Relaxed point defects in AgPb3SiSe4Br3 (P63)

Each is one defect in a periodic cell, named by the atoms that it adds and removes. Nearby atoms may have rearranged, and its site needn't be the most stable one. Unless it was free, the lattice is the bulk crystal's, which may come from another functional.

As in place of one Se atom (Ag4AsBr12Pb12Se15Si4, charge -1), relaxed in r2SCAN:
48
Lattice="11.456 0 0 5.728 9.9212 0 0 0 12.3962" pbc="T T T"
Pb 10.906 4.104 0.844
Pb 9.538 8.357 0.824
Pb 13.852 7.377 0.866
Br 8.939 0.684 1.008
Br 1.848 1.853 1.018
Br 6.406 7.389 1.017
Ag 5.731 9.916 1.231
Si 5.731 3.295 1.389
Se 5.308 1.197 2.198
Se 7.752 3.981 2.212
Se 4.134 4.719 2.2
As 11.404 6.621 2.154
Pb 7.739 1.48 3.809
Pb 3.186 2.468 3.817
Pb 6.284 5.951 3.811
Br 10.796 2.536 4.116
Br 15.325 8.1 4.104
Br 8.236 9.226 4.092
Ag 11.455 0.013 4.358
Si 11.445 6.62 4.42
Se 5.75 3.303 5.329
Se 13.056 5.209 5.291
Se 9.433 5.934 5.331
Se 11.878 8.713 5.303
Pb 10.935 3.992 6.936
Pb 13.973 7.459 6.931
Pb 9.448 8.397 6.924
Br 8.956 0.725 7.152
Br 1.882 1.819 7.17
Br 6.371 7.372 7.163
Ag 5.736 9.909 7.458
Si 5.734 3.296 7.584
Se 5.33 1.195 8.388
Se 7.745 3.996 8.412
Se 4.123 4.702 8.393
Se 11.435 6.621 8.414
Pb 7.784 1.503 10.014
Pb 3.197 2.412 10.02
Pb 6.228 5.977 10.009
Br 10.807 2.522 10.211
Br 15.325 8.113 10.174
Br 8.218 9.228 10.186
Ag 11.447 0.008 10.497
Si 11.453 6.622 10.677
Se 5.752 3.301 11.532
Se 13.048 5.19 11.452
Se 9.421 5.949 11.471
Se 11.898 8.718 11.459

As in place of one Se atom (Ag4AsBr12Pb12Se15Si4, charge +1), loosely relaxed in r2SCAN:
48
Lattice="11.456 0 0 5.728 9.9212 0 0 0 12.3962" pbc="T T T"
Pb 14.072 7.568 0.749
Pb 9.423 8.969 0.706
Br 1.997 1.638 0.845
Pb 11.586 3.844 0.753
Br 9.007 0.775 1.004
Br 6.513 7.393 0.982
Si 5.719 3.293 1.345
Ag 5.686 9.84 1.266
As 11.246 7.038 1.994
Se 5.35 1.196 2.205
Se 7.737 3.984 2.156
Se 4.098 4.688 2.164
Pb 7.839 1.541 3.785
Pb 6.291 5.963 3.751
Pb 3.357 2.477 3.952
Br 8.164 9.224 4.033
Br 10.805 2.432 4.083
Br 15.206 8.011 4.112
Si 11.145 6.433 4.313
Ag 17.097 9.797 4.378
Se 11.689 8.555 5.03
Se 12.835 5.13 5.163
Se 5.84 3.329 5.294
Se 9.224 5.775 5.336
Pb 13.706 7.414 6.738
Pb 10.825 3.844 6.932
Pb 9.251 8.338 6.864
Br 8.873 0.649 7.126
Br 6.319 7.389 7.138
Br 1.817 1.798 7.17
Ag 17.109 9.913 7.447
Si 5.763 3.297 7.549
Se 5.337 1.18 8.303
Se 4.109 4.698 8.294
Se 7.75 4.007 8.413
Se 11.07 6.476 8.619
Pb 3.234 2.395 9.905
Pb 7.734 1.496 9.984
Pb 6.105 5.965 9.955
Br 8.277 9.106 10.125
Br 15.404 8.219 10.26
Ag 0.112 0.087 10.532
Br 10.872 2.634 10.47
Si 11.596 6.704 10.802
Se 13.331 5.323 11.389
Se 11.999 8.842 11.445
Se 5.719 3.271 11.486
Se 9.922 6.057 12.375

As in place of one Se atom (Ag4AsBr12Pb12Se15Si4, charge +3), relaxed in r2SCAN:
48
Lattice="11.456 0 0 5.728 9.9212 0 0 0 12.3962" pbc="T T T"
Se 12.769 5.705 0.186
Pb 9.346 9.285 0.516
Pb 10.578 3.393 0.806
Br 9.053 0.739 0.928
Br 1.887 1.98 0.886
Pb 15.043 7.543 0.927
Br 6.499 7.494 0.972
Si 5.783 3.328 1.302
Ag 0.127 0.08 1.371
As 11.26 6.912 1.748
Se 5.349 1.257 2.169
Se 7.8 3.947 2.206
Se 4.228 4.748 2.19
Pb 7.777 1.496 3.884
Pb 3.251 2.474 3.858
Pb 6.372 5.939 3.903
Br 10.796 2.407 4.049
Br 15.329 8.031 4.072
Br 8.299 9.198 4.051
Si 11.314 6.292 4.302
Ag 5.791 9.824 4.381
Se 11.76 8.449 4.943
Se 5.792 3.317 5.244
Se 12.972 5.023 5.193
Se 9.35 5.692 5.282
Pb 13.784 7.365 6.779
Pb 9.395 8.21 6.784
Pb 10.89 3.766 6.997
Br 8.885 0.586 7.114
Br 1.817 1.761 7.143
Br 6.4 7.363 7.081
Ag 17.117 9.861 7.399
Si 5.765 3.304 7.505
Se 5.309 1.184 8.234
Se 7.785 3.975 8.317
Se 4.127 4.709 8.273
Se 11.386 6.354 8.817
Pb 3.241 2.363 9.84
Pb 7.677 1.468 9.918
Pb 6.217 5.929 9.87
Br 8.09 9.176 10.13
Br 10.828 2.639 10.334
Ag 11.316 0.048 10.435
Br 15.291 7.982 10.362
Si 11.408 6.903 10.998
Se 11.792 9.057 11.444
Se 5.767 3.306 11.453
Se 9.565 6.215 12.373

As in place of one Se atom (Ag4AsBr12Pb12Se15Si4, atomic moments summing to 0.5 μB), relaxed in r2SCAN:
48
Lattice="11.456 0 0 5.728 9.9212 0 0 0 12.3962" pbc="T T T"
Pb 13.922 7.412 0.71
Pb 11.077 4.063 0.761
Pb 9.416 8.539 0.788
Br 8.936 0.617 1.036
Br 1.879 1.804 0.968
Br 6.408 7.385 1.01
Ag 5.729 9.913 1.252
Si 5.738 3.287 1.376
Se 5.32 1.187 2.194
Se 7.769 3.959 2.178
Se 4.139 4.718 2.174
As 11.282 6.739 2.191
Pb 7.756 1.502 3.812
Pb 3.22 2.464 3.819
Pb 6.291 5.936 3.796
Br 10.807 2.53 4.115
Br 8.228 9.231 4.056
Br 15.337 8.055 4.15
Ag 17.166 9.919 4.363
Si 11.413 6.641 4.494
Se 5.751 3.304 5.312
Se 13.039 5.215 5.277
Se 9.404 5.918 5.323
Se 11.882 8.74 5.304
Pb 10.936 3.978 6.915
Pb 13.953 7.458 6.922
Pb 9.397 8.433 6.912
Br 8.974 0.686 7.204
Br 1.876 1.829 7.155
Br 6.391 7.372 7.186
Ag 5.755 9.904 7.459
Si 5.744 3.291 7.567
Se 5.332 1.185 8.365
Se 7.765 3.974 8.39
Se 4.143 4.703 8.383
Se 11.341 6.644 8.424
Pb 7.769 1.516 10.015
Pb 3.216 2.402 9.984
Pb 6.266 5.933 10.015
Br 8.219 9.19 10.166
Br 10.789 2.521 10.321
Br 15.336 8.073 10.328
Ag 11.455 0.002 10.52
Si 11.409 6.644 10.677
Se 13.068 5.22 11.388
Se 5.738 3.285 11.518
Se 11.875 8.73 11.486
Se 9.448 5.946 11.607

As in place of one Se atom (Ag4AsBr12Pb12Se15Si4, charge +2, atomic moments summing to 0.5 μB), loosely relaxed in r2SCAN:
48
Lattice="11.456 0 0 5.728 9.9212 0 0 0 12.3962" pbc="T T T"
Se 12.551 5.695 0.285
Pb 9.269 8.893 0.54
Pb 10.317 3.665 0.564
Br 8.971 0.712 0.919
Br 1.835 1.971 0.906
Br 6.369 7.461 0.968
Pb 14.895 7.558 0.98
Ag 0.071 0.103 1.267
Si 5.744 3.309 1.322
As 11.227 6.863 2.011
Se 5.298 1.22 2.14
Se 4.178 4.735 2.195
Se 7.736 3.965 2.251
Pb 3.127 2.413 3.762
Pb 7.687 1.473 3.883
Pb 6.278 5.913 3.939
Br 15.389 8.131 4.017
Br 10.8 2.477 4.063
Br 8.355 9.196 4.117
Si 11.63 6.471 4.404
Ag 5.864 9.917 4.358
Se 9.566 5.82 5.167
Se 11.962 8.576 5.239
Se 5.695 3.281 5.256
Se 13.189 5.098 5.297
Pb 9.546 8.188 6.85
Pb 10.993 3.799 6.857
Br 1.89 1.786 7.134
Br 6.436 7.32 7.077
Pb 14.014 7.349 7.053
Br 9.009 0.6 7.215
Ag 5.798 9.835 7.428
Si 5.742 3.3 7.517
Se 5.321 1.177 8.277
Se 7.788 3.952 8.292
Se 4.137 4.689 8.345
Se 11.67 6.334 8.722
Pb 7.689 1.481 9.92
Pb 3.258 2.353 9.923
Pb 6.356 5.933 9.903
Br 7.991 9.252 10.134
Br 10.863 2.639 10.23
Br 15.24 7.934 10.404
Ag 11.198 0.039 10.465
Si 11.277 6.828 10.903
Se 11.674 8.965 11.431
Se 5.793 3.328 11.473
Se 9.238 6.076 11.568
